Relaxed surfaces of ScCoSi (P-62m)

Miller indices refer to the conventional cell with roughly a = 6.3 Å, c = 3.7 Å. A slab's termination, or an adsorbate's site, needn't be the most stable one. Unless it was free, the lattice is the bulk crystal's, which may come from another functional.

A (11-21) slab (9 Co, 9 Sc and 9 Si atoms), relaxed in RPBE with the first 9 atoms held:
27
Lattice="7.4399 0 0 -0.8466 7.3913 0 0 0 21.0792" pbc="T T F"
Co 1.265 1.418 9.893
Si 2.873 3.221 9.964
Sc 5.958 6.68 10.339
Co 5.132 3.789 10.61
Co 3.181 5.53 10.61
Sc 4.043 1.001 10.998
Sc 0.535 4.13 10.998
Si 6.593 1.831 11.186
Si 1.069 6.759 11.186
Si 1.313 1.473 7.523
Co 6.359 7.129 7.914
Sc 4.106 4.603 8.014
Si 6.802 4.825 8.332
Si 4.019 7.307 8.332
Co 3.416 1.755 8.357
Co 1.355 3.593 8.357
Sc 6.293 2.207 8.529
Sc 1.476 6.504 8.529
Co 3.157 3.539 12.423
Si 4.762 5.339 12.385
Co 5.741 0.275 12.781
Co -0.38 5.735 12.781
Sc 1.108 1.242 12.964
Sc 5.883 3.106 13.428
Sc 2.415 6.198 13.428
Si 3.763 1.489 13.632
Si 1.05 3.908 13.632

A (11-21) slab (9 Co, 9 Sc and 9 Si atoms), relaxed in RPBE with the first 12 atoms held:
27
Lattice="7.4399 0 0 -0.8466 7.3913 0 0 0 21.0792" pbc="T T F"
Si 1.313 1.473 6.273
Co 6.359 7.129 6.664
Sc 4.106 4.603 6.764
Co 3.416 1.755 7.107
Co 1.355 3.593 7.107
Si 6.802 4.825 7.082
Si 4.019 7.307 7.082
Sc 6.293 2.207 7.279
Sc 1.476 6.504 7.279
Co 1.265 1.418 8.643
Si 2.873 3.221 8.714
Sc 5.958 6.68 9.089
Co 5.143 3.783 9.272
Co 3.173 5.54 9.271
Sc 4.055 0.99 9.621
Sc 0.522 4.142 9.621
Si 6.621 1.851 9.939
Si 1.085 6.788 9.939
Co 3.163 3.546 11.113
Si 4.755 5.332 11.08
Co 5.752 0.278 11.493
Co -0.379 5.746 11.493
Sc 1.123 1.259 11.701
Sc 5.898 3.133 12.153
Sc 2.441 6.216 12.153
Si 3.787 1.498 12.282
Si 1.057 3.933 12.281

A (11-21) slab (9 Co, 9 Sc and 9 Si atoms), relaxed in RPBE with the first 15 atoms held:
27
Lattice="7.4399 0 0 -0.8466 7.3913 0 0 0 21.0792" pbc="T T F"
Si 3.763 1.489 6.197
Si 1.05 3.908 6.197
Sc 5.883 3.106 6.402
Sc 2.415 6.198 6.402
Sc 1.108 1.242 6.866
Co 5.741 0.275 7.049
Co -0.38 5.735 7.049
Co 3.157 3.539 7.407
Si 4.762 5.339 7.444
Si 6.593 1.831 8.643
Si 1.069 6.759 8.644
Sc 4.043 1.001 8.831
Sc 0.535 4.13 8.831
Co 5.132 3.789 9.219
Co 3.181 5.53 9.219
Sc 5.933 6.651 9.546
Si 2.892 3.242 9.666
Co 1.212 1.359 9.843
Co 3.439 1.814 11.347
Sc 6.307 2.234 11.301
Co 1.41 3.623 11.347
Sc 1.501 6.521 11.301
Si 6.836 4.843 11.547
Si 4.033 7.343 11.547
Sc 4.096 4.591 11.73
Co 6.383 7.156 11.916
Si 1.349 1.513 12.211

A (11-21) slab with N added as an adsorbate (9 Co, 1 N, 9 Sc and 9 Si atoms), relaxed in RPBE with the first 12 atoms held:
28
Lattice="-0.8466 7.3913 0 -7.4399 0 0 0 0 21.0792" pbc="T T F"
Si -6.127 1.473 6.273
Co -1.081 7.129 6.664
Sc -3.334 4.603 6.764
Co -4.024 1.755 7.107
Co -6.085 3.593 7.107
Si -0.638 4.825 7.082
Si -3.421 7.307 7.082
Sc -1.147 2.207 7.279
Sc -5.964 6.504 7.279
Co -6.175 1.418 8.643
Si -4.567 3.221 8.714
Sc -1.482 6.68 9.089
Co -2.295 3.766 9.215
Co -4.234 5.569 9.308
Sc -3.398 0.988 9.583
Sc -6.923 4.137 9.636
Si -6.352 6.777 9.943
Si -0.844 1.857 9.964
Co -4.271 3.516 11.081
Si -2.596 5.211 11.079
Co -1.759 0.171 11.416
Co -7.757 5.667 11.498
Sc -6.389 1.172 11.834
Sc -4.902 6.223 12.103
Si -3.649 1.514 12.225
Si -6.221 3.923 12.344
Sc -1.438 3.074 12.37
N -7.063 2.625 13.122

A (11-21) slab with N added as an adsorbate (9 Co, 1 N, 9 Sc and 9 Si atoms), relaxed in RPBE with the first 12 atoms held:
28
Lattice="-0.8466 7.3913 0 -7.4399 0 0 0 0 21.0792" pbc="T T F"
Si -6.127 1.473 6.273
Co -1.081 7.129 6.664
Sc -3.334 4.603 6.764
Co -4.024 1.755 7.107
Co -6.085 3.593 7.107
Si -0.638 4.825 7.082
Si -3.421 7.307 7.082
Sc -1.147 2.207 7.279
Sc -5.964 6.504 7.279
Co -6.175 1.418 8.643
Si -4.567 3.221 8.714
Sc -1.482 6.68 9.089
Co -2.277 3.789 9.227
Co -4.331 5.513 9.273
Sc -3.39 0.978 9.629
Sc -6.843 4.113 9.781
Si -6.365 6.799 9.881
Si -0.843 1.902 9.983
Co -4.16 3.47 11.091
Si -2.772 5.339 11.051
Co -1.71 0.286 11.491
Co -7.993 5.96 11.454
Sc -6.443 1.007 11.73
Sc -1.31 3.309 12.25
Sc -5.22 6.028 12.151
Si -3.609 1.459 12.276
N -7.04 4.711 12.373
Si -5.877 3.399 12.554

A (11-21) slab with N added as an adsorbate (9 Co, 1 N, 9 Sc and 9 Si atoms), relaxed in RPBE with the first 15 atoms held:
28
Lattice="-0.8466 7.3913 0 -7.4399 0 0 0 0 21.0792" pbc="T T F"
Si -3.677 1.489 6.197
Si -6.39 3.908 6.197
Sc -1.557 3.106 6.402
Sc -5.024 6.198 6.402
Sc -6.332 1.242 6.866
Co -1.699 0.275 7.049
Co -7.82 5.735 7.049
Co -4.283 3.539 7.407
Si -2.678 5.339 7.444
Si -0.847 1.831 8.643
Si -6.371 6.759 8.644
Sc -3.397 1.001 8.831
Sc -6.905 4.13 8.831
Co -2.308 3.789 9.219
Co -4.259 5.53 9.219
Sc -1.538 6.616 9.505
Si -4.521 3.272 9.648
Co -6.113 1.488 9.688
Si -0.824 4.587 11.235
Si -3.636 7.095 11.235
Co -3.867 1.797 11.279
Co -6.061 3.754 11.279
Sc -0.989 1.858 11.423
Sc -6.329 6.62 11.423
Sc -3.464 4.457 11.847
Co -1.568 6.583 12.122
Si -5.822 1.815 12.28
N -6.964 0.534 12.495
